Relaxed structures: Si0.09375Ge0.90625/Hg0.125Zn0.6875Cd0.1875S on GaAs(110)

Each layer is strained to the substrate's lattice, and an alloy is one quasirandom cell.

Bulk Hg0.125Zn0.6875Cd0.1875S, strained in its (110) plane (3 Cd, 2 Hg, 16 S and 11 Zn atoms), relaxed in r2SCAN+rVV10:
32
Lattice="7.9917 0 0 0 11.302 0 0 0 7.6799" pbc="T T T"
S 1.996 4.383 0.82
S 5.995 10.007 0.84
S 5.996 4.4 0.861
Zn 0.017 5.667 0.916
Zn 3.976 5.702 0.894
S 1.985 9.902 0.936
Zn 0.02 11.246 0.902
Zn 3.97 11.256 0.886
S 4.004 1.312 2.765
Hg 1.947 2.811 2.824
Cd 6.042 2.802 2.835
S 3.874 7.092 2.775
Cd 6.029 8.437 2.828
Zn 1.952 8.455 2.829
S 7.982 1.173 2.887
S 0.111 6.958 2.879
Cd 3.993 5.638 4.845
S 1.861 9.76 4.806
S 1.88 4.246 4.924
S 6.123 4.26 4.902
Zn 0.021 5.675 4.869
S 6.131 9.862 4.912
Hg 3.963 11.207 4.886
Zn 0.025 11.252 4.882
S 0.015 1.435 6.746
S 7.989 7.114 6.744
S 3.991 1.574 6.836
Zn 1.964 2.809 6.758
Zn 6.032 2.833 6.766
S 4.003 7.243 6.807
Zn 1.965 8.457 6.754
Zn 6.031 8.469 6.764

A superlattice of the two layers (6 Cd, 58 Ge, 4 Hg, 32 S, 6 Si and 22 Zn atoms), relaxed in r2SCAN:
128
Lattice="7.9917 0 0 0 11.302 0 0 0 31.2508" pbc="T T T"
Ge 6.008 4.312 0.936
Ge 1.953 10.027 0.912
Si 0.009 0.14 1.042
Ge 1.997 4.321 0.961
Ge 6.058 10.024 0.955
Ge 4.006 0.083 1.066
Ge 0.004 5.728 1.065
Ge 4.006 5.729 1.087
Si 0.006 1.608 2.922
Ge 3.999 1.628 2.969
Ge 1.97 3.011 3.014
Ge 6.03 3.009 2.994
Ge 0.007 7.292 2.961
Ge 4.001 7.287 2.976
Ge 2.003 8.708 2.97
Ge 6 8.712 3.008
Ge 0.009 0.228 4.912
Ge 0.008 5.844 4.944
Ge 3.992 0.206 4.959
Ge 1.992 4.407 5.02
Ge 6.004 4.431 4.979
Ge 3.992 5.838 4.956
Ge 1.995 10.097 4.973
Ge 6.002 10.113 4.995
Ge 3.965 1.647 6.938
Ge 3.996 7.28 6.939
Ge 7.99 7.27 6.931
Ge 0.03 1.62 6.953
Si 1.99 3.024 6.975
Ge 6 3.021 6.968
Ge 1.987 8.691 6.968
Ge 6.004 8.692 6.972
Si 0.002 0.232 8.933
Ge 3.988 0.205 8.913
Ge 1.989 4.42 8.924
Ge 0.001 5.85 8.915
Ge 3.988 5.843 8.913
Ge 6.025 10.135 8.944
Ge 5.995 4.442 8.951
Ge 1.961 10.125 8.956
Ge 3.988 1.621 10.891
Si 7.989 1.598 10.862
Ge 1.96 2.997 10.918
Ge 6.022 2.994 10.924
Ge 3.987 7.274 10.885
Ge 7.987 7.263 10.907
Ge 1.986 8.685 10.943
Ge 5.993 8.689 10.923
Ge 3.982 0.243 12.895
Ge 7.989 0.266 12.862
Ge 1.981 4.417 12.923
Ge 5.991 4.437 12.91
Ge 3.981 5.845 12.86
Ge 7.987 5.856 12.9
Ge 1.984 10.132 12.927
Ge 5.991 10.144 12.896
Ge 5.981 2.905 14.831
Si 1.986 2.953 14.834
Ge 1.986 8.562 14.821
Ge 5.986 8.577 14.77
Ge 3.992 7.162 14.908
Ge 0.043 1.537 14.963
Ge 3.928 1.538 14.962
Ge 7.975 7.169 14.953
S 1.984 4.209 16.673
Zn 3.981 5.614 16.729
S 5.985 9.87 16.722
Zn 0.03 11.194 16.743
Zn 3.948 11.19 16.721
S 5.986 4.245 16.779
Zn 7.982 5.608 16.769
S 1.983 9.751 16.869
S 4.009 1.119 18.691
Hg 1.936 2.581 18.703
Cd 6.049 2.591 18.734
S 3.874 6.886 18.697
Zn 1.952 8.234 18.734
Cd 6.036 8.225 18.691
S 7.972 0.958 18.831
S 0.116 6.745 18.823
S 1.866 9.558 20.7
S 1.882 4.034 20.798
S 6.126 4.061 20.792
Cd 3.993 5.435 20.766
Zn 0.026 5.471 20.797
S 6.13 9.646 20.787
Zn 0.023 11.039 20.81
Hg 3.968 11.006 20.799
Zn 1.967 2.606 22.645
Zn 1.967 8.257 22.648
S 0.016 1.232 22.663
S 3.997 1.379 22.742
Zn 6.037 2.638 22.652
S 0 6.917 22.657
S 4.004 7.041 22.72
Zn 6.03 8.27 22.651
S 1.997 4.184 24.381
S 6.001 4.203 24.421
S 5.997 9.811 24.404
Zn 0.02 5.471 24.501
Zn 3.98 5.494 24.479
S 1.99 9.709 24.497
Zn 0.022 11.051 24.505
Zn 3.975 11.068 24.468
S 4.008 1.108 26.355
Hg 1.96 2.619 26.388
Cd 6.041 2.6 26.381
S 3.881 6.878 26.365
Zn 1.964 8.245 26.365
Cd 6.032 8.229 26.378
S 7.987 0.979 26.491
S 0.119 6.758 26.457
S 1.867 9.541 28.32
S 6.125 4.074 28.429
Zn 0.028 5.462 28.436
Zn 0.026 11.003 28.449
S 1.885 4.043 28.49
Cd 3.991 5.447 28.454
S 6.129 9.639 28.468
Hg 3.962 10.976 28.467
S 0.014 1.252 30.331
S 0.009 6.952 30.299
S 4.004 1.419 30.371
Zn 1.971 2.726 30.419
Zn 6.039 2.746 30.368
S 4.005 7.092 30.418
Zn 1.956 8.403 30.377
Zn 6.054 8.394 30.441
